Relaxed surfaces of WMo2 (I4/mmm)

Miller indices refer to the conventional cell with roughly a = 3.1 Å, c = 9.4 Å. A slab's termination, or an adsorbate's site, needn't be the most stable one. Unless it was free, the lattice is the bulk crystal's, which may come from another functional.

A (103) slab (8 Mo and 4 W atoms), relaxed in r2SCAN:
12
Lattice="3.1564 0 0 -1.5782 6.6973 0 0 0 21.4385" pbc="T T F"
Mo 0 2.244 7.441
Mo 0 6.676 7.438
W 1.578 4.473 7.47
Mo 0 0.005 9.593
W 1.578 2.229 9.586
Mo 0 4.467 9.609
Mo 0 2.233 11.846
Mo 1.578 4.468 11.829
W 1.578 0.008 11.853
Mo 1.578 2.259 14.001
W 0 4.461 13.968
Mo 1.578 6.691 13.998

A (103) slab with H2O added as an adsorbate (2 H, 16 Mo, 1 O and 8 W atoms), relaxed in r2SCAN with the first 12 atoms held:
27
Lattice="6.3129 0 0 -1.5782 6.6973 0 0 0 21.4385" pbc="T T F"
Mo 0 2.244 6.191
Mo 3.156 2.244 6.191
W 1.578 4.473 6.22
W 4.735 4.473 6.22
Mo 0 6.676 6.188
Mo 3.156 6.676 6.188
Mo 0 0.005 8.343
Mo 3.156 0.005 8.343
W 1.578 2.229 8.336
W 4.735 2.229 8.336
Mo 0 4.467 8.359
Mo 3.156 4.467 8.359
W 1.579 0.024 10.606
W 4.734 0.009 10.594
Mo -0.002 2.234 10.597
Mo 3.158 2.238 10.6
Mo 1.577 4.449 10.576
Mo 4.735 4.463 10.568
W -0.006 4.466 12.708
W 3.173 4.451 12.711
Mo 1.594 6.679 12.719
Mo 4.72 6.683 12.722
Mo 4.745 2.248 12.752
Mo 1.575 2.294 12.885
O 1.657 2.043 15.175
H 2.605 1.923 15.341
H 1.239 1.192 15.375

A (103) slab with H2O added as an adsorbate (2 H, 16 Mo, 1 O and 8 W atoms), relaxed in r2SCAN with the first 12 atoms held:
27
Lattice="6.3129 0 0 -1.5782 6.6973 0 0 0 21.4385" pbc="T T F"
Mo 0 2.244 6.191
Mo 3.156 2.244 6.191
W 1.578 4.473 6.22
W 4.735 4.473 6.22
Mo 0 6.676 6.188
Mo 3.156 6.676 6.188
Mo 0 0.005 8.343
Mo 3.156 0.005 8.343
W 1.578 2.229 8.336
W 4.735 2.229 8.336
Mo 0 4.467 8.359
Mo 3.156 4.467 8.359
W 1.573 0.016 10.614
W 4.732 0.001 10.601
Mo 0.006 2.222 10.605
Mo 3.161 2.237 10.593
Mo 1.577 4.456 10.568
Mo 4.733 4.479 10.568
Mo 4.699 2.271 12.715
W 0.002 4.458 12.722
W 3.156 4.461 12.728
Mo 1.613 6.676 12.714
Mo 1.555 2.294 12.817
Mo -1.553 6.651 12.805
O 0.796 1.128 14.763
H 1.426 0.652 15.326
H 0.198 1.67 15.299

A (103) slab with H2O added as an adsorbate (2 H, 16 Mo, 1 O and 8 W atoms), relaxed in r2SCAN with the first 12 atoms held:
27
Lattice="6.3129 0 0 -1.5782 6.6973 0 0 0 21.4385" pbc="T T F"
Mo 0 2.244 6.191
Mo 3.156 2.244 6.191
W 1.578 4.473 6.22
W 4.735 4.473 6.22
Mo 0 6.676 6.188
Mo 3.156 6.676 6.188
Mo 0 0.005 8.343
Mo 3.156 0.005 8.343
W 1.578 2.229 8.336
W 4.735 2.229 8.336
Mo 0 4.467 8.359
Mo 3.156 4.467 8.359
Mo 3.155 2.235 10.585
Mo 0.001 2.251 10.592
Mo 1.578 4.471 10.58
Mo 4.734 4.466 10.579
W -0.002 6.682 10.606
W 3.158 6.696 10.6
Mo 6.303 0.002 12.735
Mo 1.591 2.249 12.711
Mo 4.716 2.258 12.718
W 3.156 4.457 12.727
Mo 1.592 6.69 12.737
W -0.001 4.471 12.848
O 0.002 4.465 15.121
H -0.76 3.913 15.358
H 0.801 3.967 15.354

A (103) slab with NH3 added as an adsorbate (3 H, 16 Mo, 1 N and 8 W atoms), relaxed in r2SCAN with the first 12 atoms held:
28
Lattice="6.3129 0 0 -1.5782 6.6973 0 0 0 21.4385" pbc="T T F"
Mo 0 2.244 6.191
Mo 3.156 2.244 6.191
W 1.578 4.473 6.22
W 4.735 4.473 6.22
Mo 0 6.676 6.188
Mo 3.156 6.676 6.188
Mo 0 0.005 8.343
Mo 3.156 0.005 8.343
W 1.578 2.229 8.336
W 4.735 2.229 8.336
Mo 0 4.467 8.359
Mo 3.156 4.467 8.359
W 1.579 0.026 10.61
W 4.734 0.008 10.598
Mo -0.005 2.233 10.596
Mo 3.161 2.237 10.595
Mo 1.577 4.447 10.575
Mo 4.735 4.465 10.564
Mo 4.738 2.249 12.747
W -0.01 4.463 12.706
W 3.169 4.453 12.712
Mo 1.589 6.679 12.727
Mo 4.719 6.678 12.733
Mo 1.575 2.285 12.904
N 1.581 2.075 15.186
H 1.585 1.1 15.469
H 0.754 2.522 15.565
H 2.407 2.528 15.562

A (103) slab with NH3 added as an adsorbate (3 H, 16 Mo, 1 N and 8 W atoms), relaxed in r2SCAN with the first 12 atoms held:
28
Lattice="6.3129 0 0 -1.5782 6.6973 0 0 0 21.4385" pbc="T T F"
Mo 0 2.244 6.191
Mo 3.156 2.244 6.191
W 1.578 4.473 6.22
W 4.735 4.473 6.22
Mo 0 6.676 6.188
Mo 3.156 6.676 6.188
Mo 0 0.005 8.343
Mo 3.156 0.005 8.343
W 1.578 2.229 8.336
W 4.735 2.229 8.336
Mo 0 4.467 8.359
Mo 3.156 4.467 8.359
W 4.736 0.002 10.592
Mo 3.155 2.237 10.586
Mo 0.002 2.255 10.597
Mo 1.581 4.469 10.58
Mo 4.732 4.464 10.58
W -0.001 6.679 10.603
Mo 6.3 0.005 12.728
Mo 1.591 2.247 12.721
Mo 4.717 2.255 12.725
W 3.157 4.467 12.724
Mo 1.594 6.694 12.731
W 0 4.469 12.886
N 0.007 4.45 15.156
H -0.014 3.485 15.476
H -0.81 4.932 15.517
H 0.847 4.894 15.513

A (110) slab (8 Mo and 4 W atoms), relaxed in r2SCAN:
12
Lattice="4.4639 0 0 -2.2319 4.7367 0 0 0 21.4358" pbc="T T F"
Mo 2.232 1.571 7.438
Mo 0 3.166 7.438
W 0 0 7.472
W 2.232 0 9.593
Mo 0 1.58 9.595
Mo 2.232 3.157 9.595
W 0 0 11.843
Mo 2.232 1.58 11.841
Mo 0 3.157 11.841
W 2.232 0 13.964
Mo 0 1.571 13.998
Mo 2.232 3.166 13.998

A (110) slab with H2O added as an adsorbate (2 H, 24 Mo, 1 O and 12 W atoms), relaxed in r2SCAN with the first 18 atoms held:
39
Lattice="-6.6958 4.7367 0 -6.6958 -4.7367 0 0 0 21.4358" pbc="T T F"
Mo -11.16 -1.571 6.188
Mo -6.696 -1.571 6.188
Mo -2.232 -1.571 6.188
W -8.928 0 6.222
W -4.464 0 6.222
W 0 0 6.222
Mo -11.16 1.571 6.188
Mo -6.696 1.571 6.188
Mo -2.232 1.571 6.188
Mo -6.696 -3.157 8.345
Mo -8.928 -1.58 8.345
Mo -4.464 -1.58 8.345
W -11.16 0 8.343
W -6.696 0 8.343
W -2.232 0 8.343
Mo -8.928 1.58 8.345
Mo -4.464 1.58 8.345
Mo -6.696 3.157 8.345
Mo -8.927 -3.156 10.591
Mo -6.697 -1.579 10.588
Mo -2.231 -1.578 10.587
W -8.927 -0.001 10.591
W -4.463 0.002 10.587
W -0.002 0.001 10.591
Mo -11.146 1.58 10.593
Mo -6.709 1.58 10.595
Mo -4.464 3.156 10.585
Mo -4.466 -1.558 12.732
W -11.161 -0.012 12.699
W -6.694 -0.014 12.706
W -2.234 0.014 12.719
Mo -6.694 3.179 12.743
Mo -6.692 -3.164 12.758
Mo -8.93 -1.587 12.753
Mo -8.923 1.57 12.849
Mo -4.466 1.573 12.752
O -8.915 1.593 15.153
H -9.472 0.853 15.433
H -9.377 2.405 15.407

A (110) slab with H2O added as an adsorbate (2 H, 24 Mo, 1 O and 12 W atoms), relaxed in r2SCAN with the first 18 atoms held:
39
Lattice="-6.6958 4.7367 0 -6.6958 -4.7367 0 0 0 21.4358" pbc="T T F"
Mo -11.16 -1.571 6.188
Mo -6.696 -1.571 6.188
Mo -2.232 -1.571 6.188
W -8.928 0 6.222
W -4.464 0 6.222
W 0 0 6.222
Mo -11.16 1.571 6.188
Mo -6.696 1.571 6.188
Mo -2.232 1.571 6.188
Mo -6.696 -3.157 8.345
Mo -8.928 -1.58 8.345
Mo -4.464 -1.58 8.345
W -11.16 0 8.343
W -6.696 0 8.343
W -2.232 0 8.343
Mo -8.928 1.58 8.345
Mo -4.464 1.58 8.345
Mo -6.696 3.157 8.345
Mo -4.464 -3.154 10.593
Mo -6.692 -1.579 10.588
Mo -2.233 -1.578 10.584
W -13.376 0 10.596
W -8.943 0 10.593
W -4.464 0 10.592
Mo -6.692 1.579 10.588
Mo -2.233 1.578 10.584
Mo -4.464 3.154 10.593
Mo -6.7 -3.149 12.735
Mo -8.925 -1.587 12.727
W -6.697 0 12.717
W -2.233 0 12.713
Mo -8.925 1.587 12.727
Mo -6.7 3.149 12.735
Mo -4.461 -1.559 12.758
W -11.163 0 12.823
Mo -4.461 1.559 12.758
O -11.198 0 15.103
H -10.692 -0.779 15.379
H -10.692 0.779 15.379

A (110) slab with H2O added as an adsorbate (2 H, 24 Mo, 1 O and 12 W atoms), relaxed in r2SCAN with the first 18 atoms held:
39
Lattice="-6.6958 4.7367 0 -6.6958 -4.7367 0 0 0 21.4358" pbc="T T F"
Mo -11.16 -1.571 6.188
Mo -6.696 -1.571 6.188
Mo -2.232 -1.571 6.188
W -8.928 0 6.222
W -4.464 0 6.222
W 0 0 6.222
Mo -11.16 1.571 6.188
Mo -6.696 1.571 6.188
Mo -2.232 1.571 6.188
Mo -6.696 -3.157 8.345
Mo -8.928 -1.58 8.345
Mo -4.464 -1.58 8.345
W -11.16 0 8.343
W -6.696 0 8.343
W -2.232 0 8.343
Mo -8.928 1.58 8.345
Mo -4.464 1.58 8.345
Mo -6.696 3.157 8.345
Mo -8.928 -3.155 10.586
Mo -4.46 -3.154 10.592
Mo -6.689 -1.578 10.59
Mo -2.236 -1.583 10.592
W -8.923 -0.003 10.595
W -4.468 0.003 10.596
W 0 0 10.577
Mo -6.703 1.578 10.59
Mo -4.464 3.154 10.585
W -11.185 -0.041 12.684
W -6.698 0.001 12.724
W -2.208 0.039 12.686
Mo -6.677 -3.175 12.76
Mo -8.922 -1.575 12.756
Mo -4.49 -1.586 12.792
Mo -8.902 1.588 12.794
Mo -4.469 1.576 12.755
Mo -6.716 3.175 12.76
O -10.033 2.345 14.773
H -2.806 -1.8 15.329
H -10.534 1.717 15.318

A (110) slab with NH3 added as an adsorbate (3 H, 24 Mo, 1 N and 12 W atoms), relaxed in r2SCAN with the first 18 atoms held:
40
Lattice="-6.6958 4.7367 0 -6.6958 -4.7367 0 0 0 21.4358" pbc="T T F"
Mo -11.16 -1.571 6.188
Mo -6.696 -1.571 6.188
Mo -2.232 -1.571 6.188
W -8.928 0 6.222
W -4.464 0 6.222
W 0 0 6.222
Mo -11.16 1.571 6.188
Mo -6.696 1.571 6.188
Mo -2.232 1.571 6.188
Mo -6.696 -3.157 8.345
Mo -8.928 -1.58 8.345
Mo -4.464 -1.58 8.345
W -11.16 0 8.343
W -6.696 0 8.343
W -2.232 0 8.343
Mo -8.928 1.58 8.345
Mo -4.464 1.58 8.345
Mo -6.696 3.157 8.345
Mo -8.926 -3.15 10.591
Mo -11.158 -1.579 10.584
Mo -6.698 -1.578 10.583
W -8.927 0 10.593
W -4.445 0 10.596
W -0.018 0 10.598
Mo -11.158 1.579 10.584
Mo -6.698 1.578 10.583
Mo -8.926 3.15 10.591
Mo -6.695 -3.148 12.734
Mo -4.47 -1.591 12.728
W -11.162 0 12.716
W -6.692 0 12.719
Mo -4.47 1.591 12.728
Mo -6.695 3.148 12.734
Mo -8.926 -1.563 12.755
Mo -8.926 1.563 12.755
W -2.23 0 12.857
N -2.302 0 15.136
H -3.271 0 15.443
H -1.85 -0.825 15.517
H -1.85 0.825 15.517

A (110) slab with NH3 added as an adsorbate (3 H, 24 Mo, 1 N and 12 W atoms), relaxed in r2SCAN with the first 18 atoms held:
40
Lattice="-6.6958 4.7367 0 -6.6958 -4.7367 0 0 0 21.4358" pbc="T T F"
Mo -11.16 -1.571 6.188
Mo -6.696 -1.571 6.188
Mo -2.232 -1.571 6.188
W -8.928 0 6.222
W -4.464 0 6.222
W 0 0 6.222
Mo -11.16 1.571 6.188
Mo -6.696 1.571 6.188
Mo -2.232 1.571 6.188
Mo -6.696 -3.157 8.345
Mo -8.928 -1.58 8.345
Mo -4.464 -1.58 8.345
W -11.16 0 8.343
W -6.696 0 8.343
W -2.232 0 8.343
Mo -8.928 1.58 8.345
Mo -4.464 1.58 8.345
Mo -6.696 3.157 8.345
W -6.696 -4.735 10.588
Mo -8.928 -3.156 10.593
Mo -6.696 -1.581 10.584
Mo -2.231 -1.575 10.584
W -8.927 -0.004 10.589
W -4.463 0.001 10.589
Mo -11.144 1.581 10.596
Mo -6.712 1.581 10.596
Mo -4.464 3.156 10.586
Mo -4.468 -1.557 12.737
W -11.163 -0.014 12.704
W -6.696 -0.012 12.705
W -2.23 0.011 12.719
Mo -6.694 3.179 12.739
Mo -6.691 -3.163 12.757
Mo -8.926 -1.586 12.753
Mo -4.467 1.574 12.755
Mo -8.926 1.569 12.881
N -8.966 1.567 15.181
H -8.514 0.737 15.549
H -9.925 1.581 15.514
H -8.492 2.387 15.544
